Relaxed structures: Pm-3m KZnF3(110) on Fm-3m Ba2MgWO6(110)

2 cells of KZnF3(110) on 1 of Ba2MgWO6(110), with [1-10] along [1-10]; the film is strained by +0.1% and +0.1% in the plane and +0.0% along its normal. The learned potential PET-MAD placed the film on the substrate, for up to three pairs of terminations. DFT then relaxed up to 6 Å on each side of the interface, with the rest of the substrate held and the rest of the film rigid, and the same atoms of each slab alone.

The interface (14 Ba, 42 F, 14 K, 7 Mg, 42 O, 7 W and 14 Zn atoms), relaxed in r2SCAN+rVV10:
140
Lattice="5.7104 0 0 0 8.0757 0 0 0 53.76" pbc="T T F"
O 1.409 4.038 7.124
O 4.299 4.038 7.123
W 5.709 4.04 8.226
O 5.707 2.029 8.373
Ba 2.855 2.199 8.408
Ba 2.856 5.879 8.41
O 5.709 6.047 8.37
Mg 5.709 0.002 8.699
O 1.367 4.038 9.78
O 4.342 4.039 9.779
O 1.541 8.074 9.849
O 4.168 8.073 9.848
Ba 0.001 2.101 11.22
Mg 2.855 4.038 11.236
Ba 0 5.977 11.222
W 2.856 0.001 11.28
O 2.855 1.92 11.261
O 2.853 6.156 11.263
O 1.49 0 12.618
O 4.22 0 12.618
O 1.365 4.038 12.743
O 4.346 4.038 12.743
Mg 0 0 14.108
Ba 2.855 2.019 14.108
O 0 2.108 14.108
W 0 4.038 14.108
O 0 5.968 14.108
Ba 2.855 6.057 14.108
O 1.365 4.038 15.473
O 4.346 4.038 15.473
O 1.49 0 15.598
O 4.22 0 15.598
W 2.855 0 16.963
O 2.855 1.93 16.963
Ba 0 2.019 16.963
Mg 2.855 4.038 16.963
Ba 0 6.057 16.963
O 2.855 6.146 16.963
O 1.49 0 18.328
O 4.22 0 18.328
O 1.365 4.038 18.453
O 4.346 4.038 18.453
Mg 0 0 19.818
Ba 2.855 2.019 19.818
O 0 2.108 19.818
W 0 4.038 19.818
O 0 5.968 19.818
Ba 2.855 6.057 19.818
O 1.365 4.038 21.183
O 4.346 4.038 21.183
O 1.492 0.001 21.316
O 4.218 0 21.317
W 2.855 0 22.67
O 2.855 1.927 22.682
Ba 0 2.041 22.69
Mg 2.854 4.038 22.688
Ba 0 6.036 22.69
O 2.854 6.149 22.682
O 1.498 0.001 24.048
O 4.212 0 24.047
O 1.363 4.037 24.177
O 4.344 4.038 24.179
Mg 5.709 0.001 25.469
Ba 2.855 2.037 25.523
O 5.708 2.109 25.52
O 0 5.967 25.52
Ba 2.854 6.039 25.523
W 5.709 4.038 25.578
F 1.435 0 26.917
O 1.387 4.038 26.883
O 4.324 4.039 26.885
F 4.271 8.074 26.916
Zn 2.854 4.038 28.262
Zn 2.854 0 28.42
K 0.004 2.039 28.435
F 2.854 1.98 28.361
K 5.708 6.043 28.432
F 2.853 6.096 28.363
F 1.417 0.002 29.805
F 4.292 0.001 29.804
F 1.452 4.037 29.793
F 4.255 4.038 29.794
Zn 5.709 0 31.234
K 2.853 2.048 31.221
F 5.708 2.021 31.226
Zn 5.709 4.038 31.198
K 2.854 6.027 31.223
F 5.709 6.054 31.225
F 1.426 0.001 32.639
F 4.281 0.001 32.639
F 1.426 4.038 32.639
F 4.281 4.038 32.639
Zn 2.854 0.001 34.065
F 2.854 2.019 34.065
K 5.709 2.019 34.065
Zn 2.854 4.038 34.065
F 2.854 6.057 34.065
K 5.709 6.057 34.065
F 1.426 0.001 35.492
F 4.281 0.001 35.492
F 1.426 4.038 35.492
F 4.281 4.038 35.492
Zn 5.709 0.001 36.919
K 2.854 2.019 36.919
F 5.709 2.019 36.919
Zn 5.709 4.038 36.919
K 2.854 6.057 36.919
F 5.709 6.057 36.919
F 1.426 0.001 38.346
F 4.281 0.001 38.346
F 1.426 4.038 38.346
F 4.281 4.038 38.346
Zn 2.854 0.001 39.772
F 2.854 2.019 39.772
K 5.709 2.019 39.772
Zn 2.854 4.038 39.772
F 2.854 6.057 39.772
K 5.709 6.057 39.772
F 1.426 0.001 41.199
F 4.281 0.001 41.199
F 1.426 4.038 41.199
F 4.281 4.038 41.199
Zn 5.705 0.002 42.632
F 0.019 2.021 42.629
K 2.812 2.019 42.605
Zn 5.705 4.04 42.632
F 0.019 6.059 42.629
K 2.812 6.057 42.605
F 4.138 -0.001 43.877
F 4.138 4.037 43.877
F 1.281 0.001 44.219
F 1.281 4.038 44.219
Zn 2.871 0.003 45.417
Zn 2.871 4.04 45.417
F 2.564 2.024 45.476
F 2.564 6.062 45.476
K 5.515 2.022 45.55
K 5.515 6.06 45.55
F 4.287 0 46.636
F 4.287 4.038 46.636

The strained slab of Pm-3m KZnF3(110) alone (42 F, 14 K and 14 Zn atoms), relaxed in r2SCAN+rVV10:
70
Lattice="5.7104 0 0 0 8.0757 0 0 0 33.6" pbc="T T F"
F 4.289 0.001 7.097
F 4.289 4.039 7.097
K 5.528 2.02 8.146
K 5.528 6.058 8.146
Zn 2.873 0.001 8.313
F 2.578 2.02 8.256
Zn 2.873 4.039 8.313
F 2.578 6.058 8.256
F 1.267 0.001 9.486
F 1.267 4.039 9.486
F 4.133 0.001 9.854
F 4.133 4.038 9.854
Zn 5.706 0 11.086
F 0.028 2.019 11.092
K 2.817 2.019 11.125
Zn 5.706 4.038 11.086
F 0.028 6.057 11.092
K 2.817 6.057 11.125
F 1.426 0 12.521
F 4.281 0 12.521
F 1.426 4.038 12.521
F 4.281 4.038 12.521
Zn 2.853 0 13.948
F 2.853 2.019 13.948
K 5.709 2.019 13.948
Zn 2.853 4.038 13.948
F 2.853 6.057 13.948
K 5.709 6.057 13.948
F 1.426 0 15.374
F 4.281 0 15.374
F 1.426 4.038 15.374
F 4.281 4.038 15.374
Zn 5.709 0 16.801
K 2.853 2.019 16.801
F 5.709 2.019 16.801
Zn 5.709 4.038 16.801
K 2.853 6.057 16.801
F 5.709 6.057 16.801
F 1.426 0 18.228
F 4.281 0 18.228
F 1.426 4.038 18.228
F 4.281 4.038 18.228
Zn 2.853 0 19.655
F 2.853 2.019 19.655
K 5.709 2.019 19.655
Zn 2.853 4.038 19.655
F 2.853 6.057 19.655
K 5.709 6.057 19.655
F 1.426 0 21.081
F 4.281 0 21.081
F 1.426 4.038 21.081
F 4.281 4.038 21.081
Zn 5.704 0.001 22.514
F 0.019 2.021 22.512
K 2.811 2.019 22.487
Zn 5.704 4.039 22.514
F 0.019 6.059 22.512
K 2.811 6.057 22.487
F 4.138 4.037 23.76
F 4.138 8.075 23.76
F 1.28 0 24.101
F 1.28 4.038 24.101
Zn 2.871 0.002 25.299
Zn 2.871 4.04 25.299
F 2.564 2.023 25.358
K 5.514 2.022 25.433
F 2.564 6.061 25.358
K 5.514 6.06 25.433
F 4.287 0 26.518
F 4.287 4.038 26.518
